Relaxed structures: Cmc21 BaZnF4(010) on P21/c SrBiO3(010)

2 cells of BaZnF4(010) on 1 of SrBiO3(010), with [001] along [100]; the film is strained by +3.0% and +0.6% in the plane and −1.4% along its normal. The learned potential PET-MAD placed the film on the substrate, for up to three pairs of terminations. DFT then relaxed up to 6 Å on each side of the interface, with the rest of the substrate held and the rest of the film rigid, and the same atoms of each slab alone.

The interface (12 Ba, 16 Bi, 48 F, 48 O, 16 Sr and 12 Zn atoms), relaxed in r2SCAN+rVV10:
152
Lattice="5.9366 0 0 0 8.4787 0 0 0 60.48" pbc="T T F"
O 4.599 4.269 7.842
O 1.898 3.98 8.131
Sr 3.134 6.045 8.63
Bi 0.159 0.109 9.076
Bi 0.197 4.249 9.122
Sr 3.337 2.408 9.178
O 0.584 6.333 9.321
O 4.066 8.331 9.379
O 5.718 2.246 9.65
O 4.115 4.814 10.488
O 0.832 0.131 11.082
O 1.094 4.112 11.108
O 3.363 2.263 11.783
Sr 5.891 6.328 11.841
Bi 2.847 0.009 12.108
Bi 2.949 4.298 12.139
Sr 5.91 2.176 12.284
O 2.368 6.308 12.466
O 4.687 4.677 13.277
O 4.83 7.989 13.411
O 1.862 3.75 13.862
O 1.718 0.437 13.996
O 5.32 2.019 14.911
Sr 3.046 6.366 14.857
Bi 0 0 15.167
Bi 0 4.239 15.167
O 0.617 6.46 15.422
Sr 2.891 2.113 15.477
O 4.218 8.042 16.337
O 4.075 4.729 16.471
O 1.107 0.489 16.922
O 1.25 3.802 17.056
Sr 5.859 6.352 17.917
O 3.585 2.22 17.972
Bi 2.968 0 18.227
Bi 2.968 4.239 18.227
Sr 0.078 2.127 18.537
O 2.352 6.259 18.482
O 4.687 4.677 19.397
O 4.83 7.989 19.532
O 1.862 3.75 19.983
O 1.718 0.437 20.117
O 5.32 2.019 21.032
Sr 3.046 6.366 20.977
Bi 0 0 21.287
Bi 0 4.239 21.287
O 0.617 6.46 21.543
Sr 2.891 2.113 21.597
O 4.218 8.042 22.458
O 4.075 4.729 22.592
O 1.107 0.489 23.043
O 1.25 3.802 23.177
Sr 5.859 6.352 24.038
O 3.585 2.22 24.092
Bi 2.968 0 24.348
Bi 2.968 4.239 24.348
O 2.352 6.259 24.603
Sr 0.078 2.127 24.658
O 4.687 4.677 25.518
O 4.83 7.989 25.652
O 1.862 3.75 26.103
O 1.718 0.437 26.238
O 5.387 2.053 27.085
Sr 2.949 6.372 27.175
Bi 0.001 0.027 27.383
Bi 5.858 4.259 27.461
Sr 2.958 2.109 27.577
O 0.395 6.494 27.755
O 4.036 8.337 28.326
O 3.811 4.369 28.409
O 1.183 0.604 29.06
O 2.636 6.469 29.829
O 1.008 4.033 29.911
O 3.506 2.079 30.117
Bi 3.035 0.015 30.184
Bi 3.02 4.301 30.344
Sr 0.343 6.516 30.759
Sr 0.107 1.829 30.982
O 4.671 8.219 31.372
O 1.695 8.472 31.733
F 1.531 2.567 32.927
F 1.676 5.795 32.886
F 4.854 5.933 33.209
F 4.784 2.072 33.307
Ba 3.365 8.215 33.658
Ba 3.271 4.051 34.123
Zn 0.466 1.925 34.44
Zn 0.46 6.139 34.409
F 0.435 8.283 34.582
F 0.542 4.079 35.011
F 2.315 1.787 35.343
F 2.28 6.278 35.382
F 5.167 6.218 36.013
F 5.226 1.889 36.06
F 3.423 4.031 36.829
F 3.457 8.287 36.944
Zn 3.368 1.87 37.016
Zn 3.366 6.218 37.024
Ba 0.165 4.04 37.768
Ba 0.191 8.28 37.75
F 1.771 1.926 38.14
F 1.771 6.165 38.14
F 4.575 1.91 38.564
F 4.575 6.15 38.564
F 1.604 4.024 39.964
F 1.604 8.264 39.964
F 4.739 4.047 40.39
F 4.739 8.286 40.39
Ba 3.141 1.915 40.751
Ba 3.141 6.154 40.751
Zn 0.401 4.026 41.538
Zn 0.401 8.265 41.538
F 0.483 1.911 41.732
F 0.483 6.151 41.732
F 2.308 4.029 42.397
F 2.308 8.268 42.397
F 5.276 4.024 43.192
F 5.276 8.263 43.192
F 3.449 1.913 43.859
F 3.449 6.152 43.859
Zn 3.368 4.029 44.053
Zn 3.368 8.268 44.053
Ba 0.172 1.917 44.838
Ba 0.172 6.157 44.838
F 1.771 4.045 45.203
F 1.771 8.285 45.203
F 4.575 4.03 45.627
F 4.575 8.27 45.627
F 1.604 1.905 47.027
F 1.604 6.144 47.027
F 4.739 1.927 47.454
F 4.739 6.167 47.454
Ba 3.141 4.035 47.815
Ba 3.141 8.274 47.815
Zn 0.403 1.916 48.593
Zn 0.403 6.155 48.593
F 0.483 4.036 48.814
F 0.483 8.276 48.814
F 2.275 1.917 49.496
F 2.275 6.156 49.496
F 5.15 1.912 50.153
F 5.15 6.152 50.153
F 3.366 4.036 50.964
F 3.366 8.276 50.964
Zn 3.259 1.917 51.243
Zn 3.259 6.156 51.243
Ba 0.068 4.037 51.706
Ba 0.068 8.276 51.706
F 1.553 1.915 52.18
F 1.553 6.154 52.18
F 4.6 1.917 52.646
F 4.6 6.156 52.646

The strained slab of Cmc21 BaZnF4(010) alone (12 Ba, 48 F and 12 Zn atoms), relaxed in r2SCAN+rVV10:
72
Lattice="5.9366 0 0 0 8.4787 0 0 0 33.6" pbc="T T F"
F 1.62 1.913 6.945
F 1.62 6.152 6.945
F 4.509 1.914 7.41
F 4.509 6.154 7.41
Ba 3.031 4.034 7.894
Ba 3.031 8.273 7.894
Zn 0.279 1.914 8.343
Zn 0.279 6.154 8.343
F 0.383 4.035 8.628
F 0.383 8.274 8.628
F 2.168 1.912 9.446
F 2.168 6.152 9.446
F 5.224 1.915 10.089
F 5.223 6.154 10.089
F 3.438 4.035 10.769
F 3.438 8.274 10.769
Zn 3.359 1.915 11.011
Zn 3.359 6.154 11.011
Ba 0.173 4.036 11.751
Ba 0.173 8.275 11.751
F 1.759 1.921 12.148
F 1.759 6.16 12.148
F 4.563 1.906 12.572
F 4.563 6.145 12.572
F 1.592 4.02 13.972
F 1.592 8.259 13.972
F 4.727 4.042 14.399
F 4.727 8.281 14.399
Ba 3.129 1.91 14.76
Ba 3.129 6.15 14.76
Zn 0.389 4.021 15.546
Zn 0.389 8.26 15.546
F 0.471 1.907 15.74
F 0.471 6.146 15.74
F 2.296 4.024 16.406
F 2.296 8.264 16.406
F 5.265 4.019 17.2
F 5.264 8.259 17.2
F 3.437 1.908 17.867
F 3.437 6.147 17.867
Zn 3.357 4.024 18.061
Zn 3.357 8.264 18.061
Ba 0.161 1.912 18.846
Ba 0.161 6.152 18.846
F 1.759 4.041 19.211
F 1.759 8.28 19.211
F 4.563 4.025 19.635
F 4.563 8.265 19.635
F 1.592 1.9 21.035
F 1.592 6.139 21.035
F 4.727 1.923 21.462
F 4.727 6.162 21.462
Ba 3.129 4.03 21.823
Ba 3.129 8.27 21.823
Zn 0.391 1.911 22.601
Zn 0.391 6.151 22.601
F 0.471 4.032 22.823
F 0.471 8.271 22.823
F 2.263 1.912 23.504
F 2.263 6.151 23.504
F 5.138 1.907 24.162
F 5.138 6.147 24.162
F 3.354 4.032 24.973
F 3.354 8.271 24.973
Zn 3.247 1.912 25.252
Zn 3.247 6.151 25.252
Ba 0.057 4.032 25.714
Ba 0.057 8.271 25.714
F 1.541 1.911 26.188
F 1.541 6.15 26.188
F 4.588 1.912 26.655
F 4.588 6.152 26.655

The interface (12 Ba, 16 Bi, 48 F, 48 O, 16 Sr and 12 Zn atoms), relaxed in r2SCAN+rVV10:
152
Lattice="5.9366 0 0 0 8.4787 0 0 0 57.6" pbc="T T F"
O 2.017 0.178 6.628
O 2.196 4.132 6.555
O 5.594 2.022 7.213
Sr 3.011 6.359 7.226
Bi 0.302 4.194 7.302
Bi 0.252 0.072 7.61
Sr 3.162 2.161 7.601
O 0.532 6.455 7.669
O 4.297 8.163 8.456
O 4.075 4.813 8.845
O 1.095 3.921 9.319
O 0.988 0.391 9.491
O 3.486 2.247 10.192
Sr 5.824 6.309 10.168
Bi 2.954 0.021 10.516
Bi 2.941 4.277 10.47
Sr 0.01 2.209 10.813
O 2.315 6.28 10.777
O 4.687 4.677 11.658
O 4.83 7.989 11.792
O 1.862 3.75 12.243
O 1.718 0.437 12.377
Sr 3.046 6.366 13.237
O 5.32 2.019 13.292
Bi 0 0 13.547
Bi 0 4.239 13.547
O 0.617 6.46 13.803
Sr 2.891 2.113 13.857
O 4.218 8.042 14.718
O 4.075 4.729 14.852
O 1.107 0.489 15.303
O 1.25 3.802 15.437
Sr 5.859 6.352 16.298
O 3.585 2.22 16.352
Bi 2.968 0 16.608
Bi 2.968 4.239 16.608
Sr 0.078 2.127 16.918
O 2.352 6.259 16.863
O 4.687 4.677 17.778
O 4.83 7.989 17.912
O 1.862 3.75 18.363
O 1.718 0.437 18.498
O 5.32 2.019 19.413
Sr 3.046 6.366 19.358
Bi 0 0 19.668
Bi 0 4.239 19.668
O 0.617 6.46 19.923
Sr 2.891 2.113 19.978
O 4.218 8.042 20.838
O 4.075 4.729 20.973
O 1.107 0.489 21.424
O 1.25 3.802 21.558
Sr 5.859 6.352 22.418
O 3.585 2.22 22.473
Bi 2.968 0 22.728
Bi 2.968 4.239 22.728
Sr 0.078 2.127 23.038
O 2.352 6.259 22.984
O 4.687 4.677 23.899
O 4.83 7.989 24.033
O 1.862 3.75 24.484
O 1.718 0.437 24.618
O 5.317 2.049 25.488
Sr 2.961 6.469 25.541
Bi 5.914 4.274 25.744
Bi 5.914 0.042 25.802
Sr 2.889 2.076 26.045
O 0.473 6.486 26.1
O 3.947 4.541 26.747
O 4.063 8.258 26.951
O 1.138 0.54 27.428
O 1.26 3.984 27.85
O 3.503 2.24 28.483
Bi 3.168 4.311 28.62
O 2.696 6.324 28.68
Sr 0.208 6.417 28.757
Bi 3.189 0.018 28.926
Sr 0.024 2.133 28.975
O 4.881 4.44 29.714
O 5.099 8.406 29.753
F 0.872 2.243 31.239
F 0.835 6.332 31.247
F 3.794 2.141 31.742
F 3.776 6.439 31.812
Ba 5.264 0.024 32.301
Ba 5.192 4.309 32.295
Zn 2.137 2.172 32.763
Zn 2.107 6.396 32.757
F 2.032 0.057 32.981
F 2.091 4.277 33.015
F 0.309 2.18 33.791
F 0.31 6.39 33.806
F 3.23 2.153 34.458
F 3.203 6.418 34.475
F 5.012 0.045 35.226
F 4.99 4.286 35.213
Zn 5.085 2.164 35.394
Zn 5.076 6.407 35.4
Ba 2.333 0.046 36.148
Ba 2.327 4.287 36.137
F 0.742 2.172 36.528
F 0.743 6.411 36.528
F 3.875 2.157 36.952
F 3.875 6.396 36.952
F 0.909 0.031 38.352
F 0.909 4.271 38.352
F 3.712 0.054 38.779
F 3.712 4.293 38.779
Ba 5.309 2.161 39.14
Ba 5.309 6.401 39.14
Zn 2.113 0.032 39.927
Zn 2.113 4.272 39.927
F 2.031 2.157 40.12
F 2.031 6.397 40.12
F 0.206 0.036 40.786
F 0.206 4.275 40.786
F 3.174 0.031 41.58
F 3.174 4.27 41.58
F 5.001 2.159 42.248
F 5.001 6.398 42.248
Zn 5.082 0.036 42.442
Zn 5.082 4.275 42.442
Ba 2.341 2.163 43.227
Ba 2.341 6.403 43.227
F 0.743 0.052 43.592
F 0.743 4.292 43.592
F 3.875 0.037 44.016
F 3.875 4.276 44.016
F 0.909 2.151 45.416
F 0.909 6.39 45.416
F 3.712 2.173 45.842
F 3.712 6.413 45.842
Ba 5.309 0.042 46.203
Ba 5.309 4.281 46.203
Zn 2.111 2.162 46.982
Zn 2.111 6.402 46.982
F 2.031 0.043 47.203
F 2.031 4.282 47.203
F 0.239 2.163 47.885
F 0.239 6.402 47.885
F 3.3 2.158 48.542
F 3.3 6.398 48.542
F 5.084 0.043 49.353
F 5.084 4.282 49.353
Zn 5.191 2.163 49.632
Zn 5.192 6.402 49.632
Ba 2.445 0.043 50.094
Ba 2.445 4.283 50.094
F 0.96 2.161 50.569
F 0.96 6.401 50.569
F 3.851 2.163 51.035
F 3.851 6.402 51.035
